Relaxed structures: Pt2S3

Hydrostatic pressure was applied to Pt2S3. The atoms and the lattice relaxed at each pressure.

Pt2S3 (R-3m), relaxed in r2SCAN+D3(BJ) (VASP):
{"group": "R-3m", "cell": {"a": 3.571, "c": 48.52}, "sites": [["Pt", "6c", 0, 0, 0.0513], ["Pt", "6c", 0, 0, 0.1489], ["S", "6c", 0, 0, 0.257], ["S", "6c", 0, 0, 0.3598], ["S", "6c", 0, 0, 0.4609]]}

Pt2S3 (R-3m), relaxed in rev-vdW-DF2 (VASP):
{"group": "R-3m", "cell": {"a": 3.598, "c": 47.696}, "sites": [["Pt", "6c", 0, 0, 0.0505], ["Pt", "6c", 0, 0, 0.1486], ["S", "6c", 0, 0, 0.2572], ["S", "6c", 0, 0, 0.3585], ["S", "6c", 0, 0, 0.46]]}

Pt2S3 (R-3m), at 1.5 GPa, relaxed in r2SCAN+D3(BJ) (VASP):
{"group": "R-3m", "cell": {"a": 3.565, "c": 47.238}, "sites": [["Pt", "6c", 0, 0, 0.0506], ["Pt", "6c", 0, 0, 0.1485], ["S", "6c", 0, 0, 0.257], ["S", "6c", 0, 0, 0.3585], ["S", "6c", 0, 0, 0.4599]]}

Pt2S3 (R-3m), at 1.5 GPa, relaxed in rev-vdW-DF2 (VASP):
{"group": "R-3m", "cell": {"a": 3.59, "c": 46.607}, "sites": [["Pt", "6c", 0, 0, 0.05], ["Pt", "6c", 0, 0, 0.1483], ["S", "6c", 0, 0, 0.2571], ["S", "6c", 0, 0, 0.3575], ["S", "6c", 0, 0, 0.4591]]}

Pt2S3 (R-3m), at 3 GPa, relaxed in r2SCAN+D3(BJ) (VASP):
{"group": "R-3m", "cell": {"a": 3.558, "c": 46.354}, "sites": [["Pt", "6c", 0, 0, 0.0501], ["Pt", "6c", 0, 0, 0.1482], ["S", "6c", 0, 0, 0.257], ["S", "6c", 0, 0, 0.3576], ["S", "6c", 0, 0, 0.4592]]}

Pt2S3 (R-3m), at 3 GPa, relaxed in rev-vdW-DF2 (VASP):
{"group": "R-3m", "cell": {"a": 3.58, "c": 45.883}, "sites": [["Pt", "6c", 0, 0, 0.0497], ["Pt", "6c", 0, 0, 0.148], ["S", "6c", 0, 0, 0.257], ["S", "6c", 0, 0, 0.3569], ["S", "6c", 0, 0, 0.4585]]}

Pt2S3 (R-3m), at 4.5 GPa, relaxed in r2SCAN+D3(BJ) (VASP):
{"group": "R-3m", "cell": {"a": 3.55, "c": 45.671}, "sites": [["Pt", "6c", 0, 0, 0.0498], ["Pt", "6c", 0, 0, 0.1479], ["S", "6c", 0, 0, 0.257], ["S", "6c", 0, 0, 0.357], ["S", "6c", 0, 0, 0.4587]]}

Pt2S3 (R-3m), at 4.5 GPa, relaxed in rev-vdW-DF2 (VASP):
{"group": "R-3m", "cell": {"a": 3.571, "c": 45.313}, "sites": [["Pt", "6c", 0, 0, 0.0496], ["Pt", "6c", 0, 0, 0.1478], ["S", "6c", 0, 0, 0.2568], ["S", "6c", 0, 0, 0.3564], ["S", "6c", 0, 0, 0.458]]}
